Relaxed structures from a DFT study of these cases:
- H2O adsorbed on a full inhibitor layer of ethanol (bound by EtOH → C2H5O* + ½ H2; 5.7 per nm²) on bare Ru(0001)
- the reaction C2H5O* + H2O → EtOH + OH* at a full inhibitor layer of ethanol (bound by EtOH → C2H5O* + ½ H2; 5.7 per nm²) on bare Ru(0001)

They can include metastable forms and reference structures, such as a clean host or a free molecule. Learned potentials proposed many of the starting structures, and made any amorphous part.

A slab (C18H45O9Ru100), relaxed in r2SCAN+rVV10 with the first 50 atoms held:
172
Lattice="13.485 0 0 -6.7425 11.6784 0 0 0 27.5" pbc="T T F"
Ru 0 1.557 6
Ru 2.697 1.557 6
Ru 5.394 1.557 6
Ru 8.091 1.557 6
Ru 10.788 1.557 6
Ru -1.349 3.893 6
Ru 1.348 3.893 6
Ru 4.045 3.893 6
Ru 6.742 3.893 6
Ru 9.439 3.893 6
Ru -2.697 6.229 6
Ru 0 6.229 6
Ru 2.697 6.229 6
Ru 5.394 6.229 6
Ru 8.091 6.229 6
Ru -4.046 8.564 6
Ru -1.349 8.564 6
Ru 1.348 8.564 6
Ru 4.045 8.564 6
Ru 6.742 8.564 6
Ru -5.394 10.9 6
Ru -2.697 10.9 6
Ru 0 10.9 6
Ru 2.697 10.9 6
Ru 5.394 10.9 6
Ru 1.348 0.779 8.126
Ru 4.045 0.779 8.126
Ru 6.742 0.779 8.126
Ru 9.439 0.779 8.126
Ru 12.136 0.779 8.126
Ru 0 3.114 8.126
Ru 2.697 3.114 8.126
Ru 5.394 3.114 8.126
Ru 8.091 3.114 8.126
Ru 10.788 3.114 8.126
Ru -1.349 5.45 8.126
Ru 1.348 5.45 8.126
Ru 4.045 5.45 8.126
Ru 6.742 5.45 8.126
Ru 9.439 5.45 8.126
Ru -2.697 7.786 8.126
Ru 0 7.786 8.126
Ru 2.697 7.786 8.126
Ru 5.394 7.786 8.126
Ru 8.091 7.786 8.126
Ru -4.046 10.121 8.126
Ru -1.349 10.121 8.126
Ru 1.348 10.121 8.126
Ru 4.045 10.121 8.126
Ru 6.742 10.121 8.126
Ru 0.018 1.548 10.245
Ru 2.68 1.547 10.245
Ru 10.776 1.549 10.249
Ru -1.352 3.906 10.243
Ru 4.054 3.903 10.242
Ru 9.439 3.888 10.25
Ru 0.004 6.226 10.223
Ru 8.104 6.238 10.244
Ru -4.051 8.55 10.242
Ru 6.745 8.559 10.218
Ru -0.007 10.895 10.248
Ru 2.708 10.89 10.244
Ru 5.4 1.555 10.254
Ru 8.089 1.571 10.258
Ru 1.355 3.9 10.276
Ru 6.74 3.877 10.255
Ru -2.694 6.217 10.271
Ru 2.701 6.219 10.268
Ru 5.387 6.22 10.278
Ru -1.332 8.562 10.251
Ru 1.344 8.563 10.274
Ru 4.047 8.569 10.268
Ru -5.396 10.914 10.282
Ru -2.69 10.908 10.253
Ru 5.389 10.893 10.278
Ru 6.777 0.75 12.305
Ru 4.048 0.824 12.3
Ru 9.393 0.767 12.304
Ru 12.126 0.815 12.287
Ru -0.032 3.096 12.282
Ru 2.75 3.112 12.293
Ru 5.354 3.101 12.315
Ru 10.836 3.086 12.299
Ru 8.107 3.161 12.324
Ru 6.76 5.417 12.295
Ru 9.42 5.423 12.298
Ru -1.325 5.467 12.307
Ru 1.344 5.458 12.329
Ru 4.03 5.476 12.307
Ru -2.721 7.813 12.288
Ru 0.017 7.752 12.321
Ru 2.727 7.769 12.299
Ru 5.397 7.765 12.31
Ru 8.051 7.794 12.298
Ru -3.999 10.107 12.286
Ru -1.384 10.081 12.315
Ru 1.319 10.141 12.297
Ru 6.741 10.075 12.29
Ru 1.341 0.759 12.38
Ru 4.027 10.117 12.373
O -1.342 2.384 13.845
O 6.726 8.484 13.841
O 4.016 2.382 13.877
O 8.237 4.652 13.918
O -0.022 6.162 13.854
O -2.685 9.303 13.862
O 1.317 11.677 13.862
O 1.359 0.838 14.363
O 4.057 10.104 14.375
H 3.399 8.171 14.702
H 2.165 9.415 14.836
H -5.271 10.537 14.911
H 6.583 11.202 14.867
H 3.609 4.752 15.047
H -3.185 5.989 15.009
C 3.227 9.216 15.057
C -5.858 11.446 15.134
H 6.333 1.478 15.216
H 6.616 6.227 15.203
C 7.924 0.042 15.278
C -1.365 2.504 15.263
C 3.798 2.622 15.27
C 8.692 4.596 15.267
C -0.037 5.961 15.267
C 6.656 8.375 15.262
C -2.584 9.358 15.278
H -1.494 11.195 15.272
H 7.934 2.178 15.398
H 9.36 3.733 15.366
H 5.254 4.199 15.399
H 5.029 6.968 15.368
H -3.24 11.399 15.366
H 10.151 1.701 15.46
H 2.741 2.423 15.467
H -1.658 3.533 15.507
H 0.188 4.905 15.451
H 8.796 6.735 15.547
H 11.42 0.486 15.573
H -0.341 2.338 15.613
C 4.198 4.032 15.629
H -1.053 6.167 15.623
H 1.974 6.637 15.584
H -1.732 8.734 15.581
H 6.043 9.208 15.615
H 0.567 10.865 15.585
C 7.302 1.346 15.704
C 9.43 5.855 15.66
C 6.072 7.046 15.678
H 0.746 7.903 15.73
H 7.671 8.502 15.657
H -3.497 8.92 15.702
C -2.405 10.79 15.717
H 2.177 11.594 15.71
H 4.391 1.897 15.837
C 11.152 1.509 15.851
H 7.823 4.429 15.916
C 0.967 6.855 15.945
C 0.976 0.066 16.623
C 3.447 9.287 16.563
H 4.03 4.223 16.693
H 9.763 5.79 16.701
H 7.168 1.38 16.789
H 6.13 6.926 16.764
H 4.441 8.941 16.845
H -2.335 10.864 16.806
H 1.998 0.326 16.906
H 0.323 0.892 16.908
H 11.124 1.592 16.942
H 3.341 10.317 16.911
H 0.94 6.702 17.027
H 2.713 8.671 17.086
H -6.069 10.865 17.198

A slab (C18H47O10Ru100), relaxed in r2SCAN+rVV10 with the first 50 atoms held:
175
Lattice="13.485 0 0 -6.7425 11.6784 0 0 0 27.5" pbc="T T F"
Ru 0 1.557 6
Ru 2.697 1.557 6
Ru 5.394 1.557 6
Ru 8.091 1.557 6
Ru 10.788 1.557 6
Ru -1.349 3.893 6
Ru 1.348 3.893 6
Ru 4.045 3.893 6
Ru 6.742 3.893 6
Ru 9.439 3.893 6
Ru -2.697 6.229 6
Ru 0 6.229 6
Ru 2.697 6.229 6
Ru 5.394 6.229 6
Ru 8.091 6.229 6
Ru -4.046 8.564 6
Ru -1.349 8.564 6
Ru 1.348 8.564 6
Ru 4.045 8.564 6
Ru 6.742 8.564 6
Ru -5.394 10.9 6
Ru -2.697 10.9 6
Ru 0 10.9 6
Ru 2.697 10.9 6
Ru 5.394 10.9 6
Ru 1.348 0.779 8.126
Ru 4.045 0.779 8.126
Ru 6.742 0.779 8.126
Ru 9.439 0.779 8.126
Ru 12.136 0.779 8.126
Ru 0 3.114 8.126
Ru 2.697 3.114 8.126
Ru 5.394 3.114 8.126
Ru 8.091 3.114 8.126
Ru 10.788 3.114 8.126
Ru -1.349 5.45 8.126
Ru 1.348 5.45 8.126
Ru 4.045 5.45 8.126
Ru 6.742 5.45 8.126
Ru 9.439 5.45 8.126
Ru -2.697 7.786 8.126
Ru 0 7.786 8.126
Ru 2.697 7.786 8.126
Ru 5.394 7.786 8.126
Ru 8.091 7.786 8.126
Ru -4.046 10.121 8.126
Ru -1.349 10.121 8.126
Ru 1.348 10.121 8.126
Ru 4.045 10.121 8.126
Ru 6.742 10.121 8.126
Ru 2.681 1.546 10.241
Ru 0.013 1.552 10.244
Ru 5.397 1.554 10.248
Ru -1.347 3.909 10.244
Ru 4.05 3.909 10.237
Ru 8.098 6.238 10.244
Ru -4.049 8.549 10.248
Ru -1.337 8.558 10.244
Ru 6.744 8.563 10.216
Ru -0.008 10.897 10.242
Ru 2.705 10.893 10.245
Ru 10.773 1.547 10.254
Ru 8.088 1.571 10.26
Ru 1.347 3.902 10.269
Ru 6.741 3.883 10.255
Ru 9.442 3.889 10.252
Ru -2.693 6.226 10.266
Ru 0.005 6.226 10.271
Ru 2.697 6.225 10.272
Ru 5.386 6.222 10.274
Ru 1.347 8.56 10.263
Ru 4.041 8.568 10.268
Ru -5.399 10.911 10.278
Ru -2.689 10.907 10.254
Ru 5.387 10.895 10.272
Ru 6.772 0.746 12.298
Ru 4.054 0.819 12.299
Ru 9.387 0.776 12.311
Ru 12.128 0.815 12.289
Ru -0.03 3.086 12.276
Ru 2.749 3.099 12.273
Ru 5.348 3.102 12.306
Ru 10.82 3.068 12.297
Ru 8.104 3.166 12.323
Ru 6.751 5.419 12.305
Ru 9.402 5.436 12.289
Ru -1.366 5.468 12.327
Ru 4.058 5.478 12.298
Ru -2.7 7.812 12.293
Ru 0.032 7.795 12.294
Ru 2.697 7.767 12.302
Ru 5.404 7.776 12.306
Ru 8.044 7.801 12.297
Ru -4.006 10.101 12.285
Ru -1.385 10.078 12.314
Ru 1.306 10.137 12.295
Ru 6.734 10.085 12.291
Ru 1.35 0.753 12.354
Ru 1.365 5.443 12.359
Ru 4.011 10.113 12.369
O 6.716 8.564 13.836
O 8.028 0.004 13.862
O -1.327 2.354 13.869
O 4.007 2.387 13.877
O 8.218 4.687 13.912
O -2.628 9.305 13.882
O 1.242 0.767 14.324
O -1.281 5.36 14.389
O 3.954 10.063 14.37
H 0.103 5.143 14.548
O 1.157 5.142 14.508
H -1.798 4.581 14.622
H 3.244 8.14 14.6
H 2.031 9.406 14.757
H -4.907 10.525 14.786
H 3.047 0.097 15.05
H 4.17 4.771 14.987
C 3.085 9.177 14.994
H 6.212 1.471 15.136
H -3.312 6.176 15.086
H -0.32 8.855 15.118
C -4.775 11.566 15.131
C 7.812 0.06 15.269
H 11.159 0.338 15.344
C -1.251 2.202 15.29
H 7.801 2.204 15.35
C 3.804 2.677 15.262
C 8.63 4.688 15.277
H 6.539 6.389 15.282
H 1.159 7.062 15.29
H -1.318 7.397 15.297
C 6.608 8.541 15.261
C -2.417 9.253 15.289
H 2.724 2.747 15.43
H 9.344 3.864 15.415
H 2.677 6.171 15.4
H 4.966 7.16 15.392
H -0.277 1.758 15.5
H 10.141 1.776 15.509
H 5.592 3.853 15.479
C 1.595 6.077 15.498
H 8.589 6.831 15.517
H 5.988 9.394 15.549
H 0.425 10.896 15.545
C 4.514 3.956 15.632
C -1.196 8.432 15.625
C 7.169 1.368 15.653
C 9.272 5.998 15.676
C 6.004 7.233 15.719
H 7.615 8.684 15.672
H -3.317 8.821 15.747
H -2.31 10.283 15.652
C 11.105 1.337 15.786
H -1.278 3.199 15.752
H 2.038 11.609 15.758
H 4.188 1.835 15.85
H 7.751 4.474 15.9
C 3.257 9.178 16.507
C 1.521 0 16.579
H 7.004 1.419 16.733
H 4.322 4.226 16.674
H 9.547 5.969 16.735
H -1.011 8.443 16.704
H -6.282 11.431 16.671
H 6.042 7.15 16.809
H 4.252 8.85 16.804
H 11.147 1.25 16.876
C 1.202 5.582 16.873
H 3.103 10.185 16.9
H 1.67 1.016 16.952
H 0.115 5.515 16.958
H 2.52 8.516 16.969
H 1.625 4.593 17.058
H -4.651 10.991 17.209
H 1.564 6.265 17.645

A slab (C18H47O10Ru100), relaxed in r2SCAN+rVV10 with the first 50 atoms held:
175
Lattice="13.485 0 0 -6.7425 11.6784 0 0 0 27.5" pbc="T T F"
Ru 0 1.557 6
Ru 2.697 1.557 6
Ru 5.394 1.557 6
Ru 8.091 1.557 6
Ru 10.788 1.557 6
Ru -1.349 3.893 6
Ru 1.348 3.893 6
Ru 4.045 3.893 6
Ru 6.742 3.893 6
Ru 9.439 3.893 6
Ru -2.697 6.229 6
Ru 0 6.229 6
Ru 2.697 6.229 6
Ru 5.394 6.229 6
Ru 8.091 6.229 6
Ru -4.046 8.564 6
Ru -1.349 8.564 6
Ru 1.348 8.564 6
Ru 4.045 8.564 6
Ru 6.742 8.564 6
Ru -5.394 10.9 6
Ru -2.697 10.9 6
Ru 0 10.9 6
Ru 2.697 10.9 6
Ru 5.394 10.9 6
Ru 1.348 0.779 8.126
Ru 4.045 0.779 8.126
Ru 6.742 0.779 8.126
Ru 9.439 0.779 8.126
Ru 12.136 0.779 8.126
Ru 0 3.114 8.126
Ru 2.697 3.114 8.126
Ru 5.394 3.114 8.126
Ru 8.091 3.114 8.126
Ru 10.788 3.114 8.126
Ru -1.349 5.45 8.126
Ru 1.348 5.45 8.126
Ru 4.045 5.45 8.126
Ru 6.742 5.45 8.126
Ru 9.439 5.45 8.126
Ru -2.697 7.786 8.126
Ru 0 7.786 8.126
Ru 2.697 7.786 8.126
Ru 5.394 7.786 8.126
Ru 8.091 7.786 8.126
Ru -4.046 10.121 8.126
Ru -1.349 10.121 8.126
Ru 1.348 10.121 8.126
Ru 4.045 10.121 8.126
Ru 6.742 10.121 8.126
Ru 2.681 1.546 10.246
Ru -1.347 3.904 10.243
Ru 4.051 3.907 10.243
Ru 8.1 6.239 10.243
Ru -4.049 8.55 10.246
Ru 6.745 8.564 10.217
Ru -2.692 10.907 10.244
Ru -0.009 10.899 10.242
Ru 2.708 10.893 10.24
Ru 10.777 1.546 10.251
Ru 0.015 1.552 10.25
Ru 5.4 1.554 10.253
Ru 8.09 1.571 10.26
Ru 1.346 3.901 10.283
Ru 6.745 3.881 10.253
Ru 9.443 3.889 10.255
Ru -2.697 6.229 10.264
Ru 0.004 6.223 10.26
Ru 2.696 6.219 10.266
Ru 5.386 6.218 10.269
Ru -1.337 8.559 10.25
Ru 1.345 8.558 10.255
Ru 4.043 8.571 10.266
Ru -5.401 10.913 10.282
Ru 5.388 10.898 10.284
Ru 4.059 0.829 12.298
Ru 6.778 0.751 12.309
Ru 9.398 0.766 12.311
Ru 12.133 0.822 12.3
Ru -0.029 3.09 12.284
Ru 2.743 3.11 12.291
Ru 5.356 3.103 12.311
Ru 10.812 3.067 12.292
Ru 8.108 3.166 12.33
Ru 6.742 5.417 12.296
Ru 9.399 5.437 12.291
Ru -1.374 5.466 12.312
Ru 1.353 5.464 12.346
Ru 4.058 5.47 12.295
Ru -2.705 7.816 12.294
Ru 0.012 7.796 12.285
Ru 2.707 7.77 12.295
Ru 5.411 7.773 12.291
Ru 8.044 7.801 12.296
Ru -4.004 10.111 12.28
Ru -1.391 10.089 12.31
Ru 1.303 10.144 12.28
Ru 6.733 10.08 12.3
Ru 1.356 0.749 12.373
Ru 4.009 10.101 12.372
O 6.705 8.498 13.844
O 1.332 11.646 13.849
O 4.071 2.337 13.859
O -1.311 2.372 13.904
O 8.278 4.66 13.932
O -2.658 9.335 13.869
O 1.562 0.774 14.346
H 3.156 7.916 14.346
O -1.283 5.344 14.444
O 1.076 5.745 14.393
O 3.883 9.873 14.379
H -1.467 4.409 14.599
H -0.187 5.481 14.551
H 1.939 9.197 14.614
C 2.987 8.933 14.848
H -5.007 10.443 14.789
H -3.389 6.294 14.994
H 2.22 4.177 15.082
H -0.375 8.878 15.142
H 6.884 11.136 15.066
C -5.522 11.352 15.146
H 11.458 0.173 15.248
H 9.617 3.837 15.249
H 6.632 6.198 15.164
H 5.013 6.879 15.217
C -1.125 2.135 15.304
C 4.159 2.302 15.282
H 5.92 3.534 15.311
C 8.816 4.592 15.253
C 6.575 8.353 15.26
C -2.468 9.348 15.28
C 1.29 11.611 15.272
H 6.665 1.559 15.444
H -0.085 1.824 15.431
C 1.947 5.204 15.36
H 2.872 5.799 15.364
H -1.415 7.471 15.415
H 8.358 2.037 15.457
H 4.642 1.358 15.561
H 4.427 4.422 15.575
C 6.026 6.99 15.609
H 5.904 9.146 15.604
H -2.354 10.396 15.588
H 0.558 10.851 15.57
H 2.28 11.303 15.615
H 10.364 1.477 15.722
H 3.138 2.274 15.675
C 9.368 5.922 15.718
C -1.266 8.521 15.672
H 7.565 8.512 15.702
H -3.38 8.953 15.746
C 11.386 1.106 15.815
C 7.653 1.284 15.809
H -1.263 3.082 15.849
C 4.942 3.488 15.797
H 8.58 6.661 15.84
H 8.025 4.239 15.925
C 3.096 8.711 16.35
H 4.082 8.354 16.639
C -5.15 11.6 16.598
H 2.67 0.065 16.702
C 1.301 5.22 16.732
H 9.878 5.794 16.677
H 6.006 6.85 16.694
H 2.35 7.981 16.673
H -1.083 8.598 16.748
H 0.442 4.547 16.765
H 11.58 0.892 16.87
H 7.646 1.286 16.902
H 5.086 3.412 16.879
H 2.907 9.652 16.872
H 1.093 0.812 16.988
H 0.953 6.224 16.985
H -5.445 10.746 17.214
H 2.016 4.898 17.493

A slab (C18H45O9Ru100), relaxed in r2SCAN+rVV10 with the first 50 atoms held:
172
Lattice="13.485 0 0 -6.7425 11.6784 0 0 0 27.5" pbc="T T F"
Ru 0 1.557 6
Ru 2.697 1.557 6
Ru 5.394 1.557 6
Ru 8.091 1.557 6
Ru 10.788 1.557 6
Ru -1.349 3.893 6
Ru 1.348 3.893 6
Ru 4.045 3.893 6
Ru 6.742 3.893 6
Ru 9.439 3.893 6
Ru -2.697 6.229 6
Ru 0 6.229 6
Ru 2.697 6.229 6
Ru 5.394 6.229 6
Ru 8.091 6.229 6
Ru -4.046 8.564 6
Ru -1.349 8.564 6
Ru 1.348 8.564 6
Ru 4.045 8.564 6
Ru 6.742 8.564 6
Ru -5.394 10.9 6
Ru -2.697 10.9 6
Ru 0 10.9 6
Ru 2.697 10.9 6
Ru 5.394 10.9 6
Ru 1.348 0.779 8.126
Ru 4.045 0.779 8.126
Ru 6.742 0.779 8.126
Ru 9.439 0.779 8.126
Ru 12.136 0.779 8.126
Ru 0 3.114 8.126
Ru 2.697 3.114 8.126
Ru 5.394 3.114 8.126
Ru 8.091 3.114 8.126
Ru 10.788 3.114 8.126
Ru -1.349 5.45 8.126
Ru 1.348 5.45 8.126
Ru 4.045 5.45 8.126
Ru 6.742 5.45 8.126
Ru 9.439 5.45 8.126
Ru -2.697 7.786 8.126
Ru 0 7.786 8.126
Ru 2.697 7.786 8.126
Ru 5.394 7.786 8.126
Ru 8.091 7.786 8.126
Ru -4.046 10.121 8.126
Ru -1.349 10.121 8.126
Ru 1.348 10.121 8.126
Ru 4.045 10.121 8.126
Ru 6.742 10.121 8.126
Ru 0.018 1.548 10.245
Ru 2.68 1.547 10.244
Ru 10.776 1.549 10.249
Ru -1.352 3.906 10.243
Ru 4.054 3.903 10.242
Ru 9.439 3.887 10.249
Ru 0.004 6.226 10.223
Ru 8.104 6.238 10.244
Ru -4.05 8.549 10.242
Ru 6.744 8.559 10.218
Ru -0.007 10.896 10.247
Ru 2.708 10.89 10.244
Ru 5.401 1.555 10.254
Ru 8.089 1.571 10.258
Ru 1.355 3.901 10.276
Ru 6.741 3.877 10.255
Ru -2.694 6.217 10.271
Ru 2.701 6.219 10.268
Ru 5.387 6.22 10.277
Ru -1.332 8.562 10.252
Ru 1.344 8.563 10.274
Ru 4.047 8.569 10.268
Ru -5.396 10.914 10.282
Ru -2.69 10.908 10.253
Ru 5.389 10.893 10.278
Ru 6.778 0.749 12.305
Ru 4.048 0.824 12.301
Ru 9.394 0.767 12.304
Ru 12.126 0.816 12.287
Ru -0.031 3.095 12.283
Ru 2.75 3.112 12.293
Ru 5.354 3.1 12.315
Ru 10.836 3.087 12.299
Ru 8.106 3.162 12.323
Ru 6.761 5.417 12.295
Ru 9.421 5.423 12.299
Ru -1.325 5.468 12.308
Ru 1.345 5.457 12.33
Ru 4.029 5.476 12.306
Ru -2.721 7.814 12.289
Ru 0.018 7.752 12.321
Ru 2.727 7.769 12.299
Ru 5.399 7.765 12.309
Ru 8.051 7.793 12.298
Ru -3.999 10.106 12.286
Ru -1.384 10.081 12.315
Ru 1.32 10.142 12.297
Ru 6.742 10.075 12.29
Ru 1.341 0.759 12.381
Ru 4.027 10.115 12.373
O -1.342 2.384 13.845
O 6.726 8.482 13.842
O 4.015 2.379 13.876
O 8.234 4.649 13.916
O -0.021 6.159 13.855
O -2.682 9.304 13.862
O 1.317 11.677 13.864
O 1.35 0.837 14.364
O 4.056 10.099 14.374
H 3.4 8.165 14.7
H 2.164 9.407 14.836
H -5.269 10.537 14.915
H 6.58 11.188 14.854
H -3.188 5.976 15.02
H 3.628 4.747 15.062
C 3.227 9.209 15.056
C -5.865 11.441 15.131
H 6.34 1.486 15.177
H 6.616 6.223 15.202
C 7.903 0.024 15.278
C -1.384 2.505 15.263
C 3.801 2.614 15.271
C 8.683 4.586 15.266
C -0.034 5.947 15.267
C 6.657 8.371 15.263
C -2.578 9.351 15.278
H -1.519 11.206 15.286
H 10.143 1.667 15.405
H 9.349 3.72 15.363
H 5.27 4.178 15.402
H 0.185 4.888 15.442
H 5.029 6.965 15.365
H -3.267 11.38 15.384
H 7.936 2.157 15.479
H 2.743 2.423 15.469
H -1.689 3.531 15.501
H 11.427 0.48 15.588
H -0.365 2.347 15.627
C 4.214 4.019 15.636
H -1.048 6.157 15.627
H 1.982 6.612 15.578
H 8.793 6.722 15.556
H -1.716 8.739 15.574
H 6.045 9.204 15.617
H 0.538 10.844 15.562
C 7.278 1.323 15.715
C 9.424 5.841 15.668
C 6.072 7.043 15.677
H 0.759 7.882 15.748
H 7.672 8.497 15.657
H -3.483 8.895 15.701
C -2.422 10.782 15.728
H 2.148 11.566 15.723
C 11.132 1.502 15.837
H 4.39 1.881 15.833
H 7.811 4.419 15.911
C 0.977 6.83 15.949
C 0.951 0.063 16.621
C 3.448 9.28 16.562
H 4.054 4.204 16.702
H 9.752 5.77 16.709
H 7.081 1.319 16.791
H 6.128 6.922 16.763
H 4.441 8.93 16.843
H -2.352 10.848 16.818
H 1.965 0.342 16.912
H 0.28 0.876 16.9
H 11.064 1.606 16.924
H 3.345 10.31 16.91
H 0.958 6.664 17.029
H 2.713 8.665 17.086
H -6.082 10.855 17.193

A slab (C16H41O9Ru100), relaxed in r2SCAN+rVV10 with the first 50 atoms held:
166
Lattice="13.485 0 0 -6.7425 11.6784 0 0 0 27.5" pbc="T T F"
Ru 0 1.557 6
Ru 2.697 1.557 6
Ru 5.394 1.557 6
Ru 8.091 1.557 6
Ru 10.788 1.557 6
Ru -1.349 3.893 6
Ru 1.348 3.893 6
Ru 4.045 3.893 6
Ru 6.742 3.893 6
Ru 9.439 3.893 6
Ru -2.697 6.229 6
Ru 0 6.229 6
Ru 2.697 6.229 6
Ru 5.394 6.229 6
Ru 8.091 6.229 6
Ru -4.046 8.564 6
Ru -1.349 8.564 6
Ru 1.348 8.564 6
Ru 4.045 8.564 6
Ru 6.742 8.564 6
Ru -5.394 10.9 6
Ru -2.697 10.9 6
Ru 0 10.9 6
Ru 2.697 10.9 6
Ru 5.394 10.9 6
Ru 1.348 0.779 8.126
Ru 4.045 0.779 8.126
Ru 6.742 0.779 8.126
Ru 9.439 0.779 8.126
Ru 12.136 0.779 8.126
Ru 0 3.114 8.126
Ru 2.697 3.114 8.126
Ru 5.394 3.114 8.126
Ru 8.091 3.114 8.126
Ru 10.788 3.114 8.126
Ru -1.349 5.45 8.126
Ru 1.348 5.45 8.126
Ru 4.045 5.45 8.126
Ru 6.742 5.45 8.126
Ru 9.439 5.45 8.126
Ru -2.697 7.786 8.126
Ru 0 7.786 8.126
Ru 2.697 7.786 8.126
Ru 5.394 7.786 8.126
Ru 8.091 7.786 8.126
Ru -4.046 10.121 8.126
Ru -1.349 10.121 8.126
Ru 1.348 10.121 8.126
Ru 4.045 10.121 8.126
Ru 6.742 10.121 8.126
Ru 0.008 1.551 10.248
Ru 5.396 1.557 10.242
Ru 1.364 3.899 10.249
Ru 6.737 3.882 10.247
Ru -0.004 6.226 10.218
Ru 8.104 6.235 10.249
Ru -4.054 8.549 10.241
Ru -1.333 8.564 10.25
Ru 6.744 8.561 10.213
Ru -0.011 10.894 10.247
Ru 2.696 1.562 10.258
Ru 8.086 1.564 10.257
Ru 10.787 1.555 10.251
Ru -1.36 3.892 10.274
Ru 4.05 3.891 10.25
Ru 9.451 3.888 10.254
Ru -2.695 6.218 10.272
Ru 2.706 6.21 10.266
Ru 5.387 6.222 10.276
Ru 1.344 8.566 10.267
Ru 4.052 8.566 10.264
Ru -5.397 10.904 10.266
Ru -2.696 10.905 10.253
Ru 2.703 10.89 10.253
Ru 5.399 10.89 10.273
Ru 1.321 0.711 12.285
Ru 6.783 0.74 12.302
Ru 4.056 0.802 12.311
Ru 9.426 0.783 12.293
Ru 12.149 0.806 12.316
Ru 0.081 3.1 12.278
Ru 5.36 3.09 12.302
Ru 10.829 3.068 12.336
Ru 8.074 3.163 12.305
Ru 6.754 5.418 12.299
Ru 9.427 5.413 12.308
Ru -1.339 5.462 12.312
Ru 1.345 5.493 12.292
Ru 4.046 5.492 12.306
Ru 0.01 7.741 12.315
Ru -2.72 7.81 12.29
Ru 2.727 7.77 12.29
Ru 5.387 7.759 12.32
Ru 8.051 7.8 12.298
Ru -4.011 10.115 12.305
Ru -1.403 10.096 12.311
Ru 1.302 10.14 12.306
Ru 6.762 10.119 12.322
Ru 4.024 10.106 12.354
Ru 2.678 3.104 12.469
O 6.728 8.566 13.814
O 4.14 2.338 13.875
O 8.176 4.629 13.898
O -0.075 6.19 13.869
O -2.698 9.316 13.868
O 1.15 11.602 13.907
O 11.183 1.746 13.958
O 1.232 3.024 14.074
O 4.047 10.139 14.339
H 1.224 3.897 14.492
H 3.437 8.216 14.8
H 2.165 9.426 14.779
H -0.018 0.766 15.08
H -1.128 2.963 15.142
H -3.189 5.73 15.109
C 3.222 9.278 15.058
C 11.755 2.05 15.23
H 3.62 4.629 15.187
C 6.735 8.58 15.244
H -0.433 11.354 15.194
C 0.638 11.589 15.235
H 7.161 2.042 15.298
C 4.085 2.527 15.288
H 5.344 4.27 15.27
C 8.563 4.49 15.262
C -0.26 6.183 15.282
H 6.681 6.436 15.347
C -2.716 9.339 15.29
H 9.145 3.568 15.354
H -2.715 11.48 15.393
H -1.217 6.672 15.499
H 5.105 7.201 15.523
H -4.323 10.762 15.451
H 3.091 2.212 15.623
C 4.363 3.968 15.646
H -0.341 5.138 15.61
H 8.839 6.603 15.595
H -3.313 8.486 15.634
H 7.776 8.72 15.562
H -1.686 9.196 15.643
H 6.151 9.449 15.56
C 12.598 0.902 15.733
H 4.835 1.866 15.737
C 9.389 5.669 15.718
H 1.836 6.447 15.7
H 0.896 7.943 15.659
H 5.27 11.659 15.726
C 6.161 7.291 15.783
C -3.291 10.642 15.792
H 1.138 10.791 15.793
C 7.628 1.248 15.888
H 8.702 1.441 15.933
H 10.924 2.253 15.919
H 7.654 4.379 15.868
C 0.876 6.897 15.969
C 3.393 9.495 16.554
H -0.53 1.11 16.746
H 4.337 4.105 16.731
H 9.666 5.556 16.77
H 3.177 10.536 16.806
H 7.223 1.272 16.904
H 6.264 7.251 16.871
H 4.414 9.277 16.871
H -3.267 10.682 16.884
H 0.759 6.852 17.055
H 2.714 8.851 17.119
